Relaxed point defects in Ag3PS4 (Pmn21)

Each is one defect in a periodic cell, named by the atoms that it adds and removes. Nearby atoms may have rearranged, and its site needn't be the most stable one. Unless it was free, the lattice is the bulk crystal's, which may come from another functional.

Pt in place of one Ag atom (Ag17P6PtS24, charge +1), loosely relaxed in HSE06:
48
Lattice="0 6.9021 -6.5184 7.6401 0 -6.5184 -7.6401 -6.9021 -6.5184" pbc="T T T"
Pt 1.753 1.431 -16.848
P 0.05 -1.451 -16.445
S -1.698 -2.303 -15.861
S 0.215 0.436 -15.51
Ag -1.964 -2.261 -13.367
Ag 5.537 4.838 -13.391
Ag 1.966 -2.124 -13.338
P 3.638 1.348 -13.254
P -3.705 1.274 -13.209
Ag -0.025 1.111 -12.786
Ag 0.173 -5.859 -12.739
S -2.146 2.414 -12.557
S -2.104 -4.624 -12.466
S -3.698 -0.601 -12.47
S 2.08 2.438 -12.539
S 3.707 -0.504 -12.448
S -0.036 -1.274 -11.982
Ag 5.964 2.09 -10.265
Ag -1.771 2.09 -10.098
Ag 1.729 2.044 -10.01
Ag -1.52 -4.872 -9.946
P -0.039 -1.314 -9.934
Ag -3.855 -1.002 -9.878
Ag 3.697 5.991 -9.812
Ag 3.7 -0.948 -9.712
S -5.944 -2.482 -9.29
S -1.723 -2.335 -9.334
S 1.602 -2.344 -9.34
S -1.749 4.593 -9.339
S 1.625 4.563 -9.292
S -0.105 0.559 -9.098
S -4.061 1.444 -8.909
S -3.792 -5.491 -8.703
S 3.893 1.408 -8.716
Ag -2.088 -1.953 -6.879
Ag 2.004 -1.968 -6.908
Ag 2.09 4.81 -6.831
P 3.862 1.328 -6.675
Ag 0.009 1.029 -6.474
S -2.253 2.317 -6.27
S 2.189 2.346 -6.036
S 3.822 -0.548 -5.881
S -5.334 -4.564 -5.824
S -0.036 -1.298 -5.439
S 0.023 5.526 -5.44
Ag 1.657 1.924 -3.624
P -0.051 -1.319 -3.397
S -0.075 0.531 -2.506

Pt in place of one Ag atom (Ag17P6PtS24, atomic moments summing to 0.8 μB), loosely relaxed in HSE06:
48
Lattice="0 6.9021 -6.5184 7.6401 0 -6.5184 -7.6401 -6.9021 -6.5184" pbc="T T T"
Pt 1.677 1.472 -16.866
P 0.015 -1.437 -16.452
S -1.709 -2.35 -15.852
S 0.113 0.435 -15.556
Ag -1.979 -2.198 -13.364
Ag 5.525 4.824 -13.38
Ag 2.023 -2.135 -13.33
P 3.72 1.357 -13.261
P -3.731 1.311 -13.197
Ag 0.021 1.077 -12.885
Ag 0.08 -5.902 -12.765
S -2.11 2.38 -12.556
S -2.13 -4.597 -12.499
S -3.711 -0.575 -12.452
S 2.128 2.414 -12.528
S 3.759 -0.504 -12.439
S -0.005 -1.287 -11.98
Ag 5.97 2.07 -10.21
Ag -1.842 2.084 -10.066
Ag -1.499 -4.796 -10.001
Ag 1.753 2.051 -10.039
P -0.025 -1.306 -9.933
Ag 3.693 -0.969 -9.757
Ag -3.9 -0.909 -9.85
Ag 3.742 5.974 -9.766
S -1.738 -2.292 -9.352
S -5.964 -2.45 -9.286
S 1.599 -2.358 -9.323
S -1.74 4.595 -9.334
S 1.63 4.563 -9.288
S -0.078 0.576 -9.127
S -4.047 1.471 -8.832
S -3.761 -5.489 -8.704
S 3.874 1.376 -8.709
Ag -2.101 -2.028 -6.876
Ag 2.032 -2.005 -6.891
Ag 2.105 4.824 -6.821
P 3.84 1.331 -6.672
Ag 0.003 0.994 -6.511
S -2.196 2.33 -6.175
S 2.163 2.338 -6.035
S -5.38 -4.576 -5.878
S 3.82 -0.539 -5.862
S 0 5.466 -5.452
S -0.029 -1.324 -5.446
Ag 1.705 1.96 -3.583
P -0.044 -1.323 -3.406
S -0.05 0.524 -2.524

Pt in place of one Ag atom (Ag17P6PtS24, charge -1), relaxed in HSE06:
48
Lattice="0 6.9021 -6.5184 7.6401 0 -6.5184 -7.6401 -6.9021 -6.5184" pbc="T T T"
Pt 1.343 1.492 -17.343
P 0.013 -1.468 -16.443
S -1.689 -2.353 -15.723
S 0.129 0.468 -15.747
Ag 5.433 4.862 -13.441
Ag 2.179 -2.041 -13.276
Ag -1.925 -2.145 -13.227
Ag 0.114 1.056 -13.172
P -3.697 1.378 -13.245
P 3.82 1.388 -13.162
Ag -0.098 -6.285 -13.022
S -2.118 -4.623 -12.586
S -3.711 -0.515 -12.461
S -2.031 2.341 -12.521
S 2.18 2.391 -12.417
S 3.901 -0.478 -12.337
S 0.078 -1.22 -11.956
Ag -1.394 -4.592 -10.122
Ag 5.91 2.111 -10.088
Ag -5.739 -4.894 -10.025
Ag -2.084 1.917 -10.032
Ag 1.809 2.109 -9.967
P -0.018 -1.237 -9.913
Ag -4.037 -0.694 -9.892
Ag 3.701 -1.117 -9.668
Ag 3.815 5.96 -9.72
S -1.777 -2.157 -9.373
S 1.544 -2.365 -9.261
S -1.674 4.562 -9.344
S 1.667 4.61 -9.261
S -5.943 -2.413 -9.234
S -0.064 0.656 -9.138
S -3.564 -5.478 -8.763
S 3.842 1.273 -8.7
S -4.13 1.521 -8.648
Ag -2.06 -2.097 -6.863
Ag 2.093 -2.067 -6.842
Ag 2.083 4.92 -6.784
P 3.818 1.346 -6.663
Ag 0.001 1.013 -6.563
S -5.428 -4.551 -6.17
S -2.129 2.39 -6.049
S 2.16 2.366 -6.021
S 3.806 -0.517 -5.815
S 0.016 -1.29 -5.445
S -0.068 5.165 -5.423
P -0.01 -1.303 -3.411
S 0.007 0.566 -2.579

Pt in place of one Ag atom (Ag17P6PtS24, charge +3), loosely relaxed in HSE06:
48
Lattice="0 6.9021 -6.5184 7.6401 0 -6.5184 -7.6401 -6.9021 -6.5184" pbc="T T T"
Pt 2.091 2.01 -16.628
P 0.182 -1.267 -16.518
S -1.603 -1.947 -15.804
S 0.339 0.751 -15.76
Ag 2.056 -2.132 -13.356
Ag -0.147 -6.031 -13.25
Ag -2.008 -2.349 -13.343
Ag 5.655 4.829 -13.264
Ag -0.03 1.008 -13.054
P -3.816 1.29 -13.106
P 3.762 1.328 -13.004
S -2.195 -4.691 -12.468
S -2.184 2.353 -12.49
S -3.716 -0.605 -12.427
S 3.832 -0.593 -12.366
S 2.093 2.325 -12.41
S -0.004 -1.373 -12.063
P -0.044 -1.435 -10.042
Ag -1.66 2.061 -10.02
Ag 5.822 2.442 -9.994
Ag -1.812 -4.962 -9.941
Ag -3.81 -0.693 -9.902
Ag 1.753 2.179 -9.877
Ag 3.647 6.196 -9.93
Ag 3.821 -1.047 -9.802
S 1.655 -2.542 -9.373
S -1.759 -2.354 -9.405
S -5.845 -2.313 -9.319
S 1.685 4.647 -9.313
S -1.665 4.521 -9.236
S 0.064 0.388 -9.143
S 3.879 1.284 -8.757
S -3.94 -5.423 -8.605
S -3.9 1.499 -8.6
Ag 2.001 -2.193 -6.881
Ag -2.047 -2.089 -6.935
Ag 2.162 4.764 -6.851
P 3.78 1.279 -6.715
Ag -0.034 0.884 -6.561
S 2.094 2.297 -6.14
S 3.733 -0.627 -5.956
S -2.154 2.311 -6.004
S -5.61 -4.614 -5.902
S -0.055 -1.429 -5.475
S 0.133 5.574 -5.495
Ag 1.654 2.1 -3.692
P -0.043 -1.336 -3.435
S -0.099 0.588 -2.726
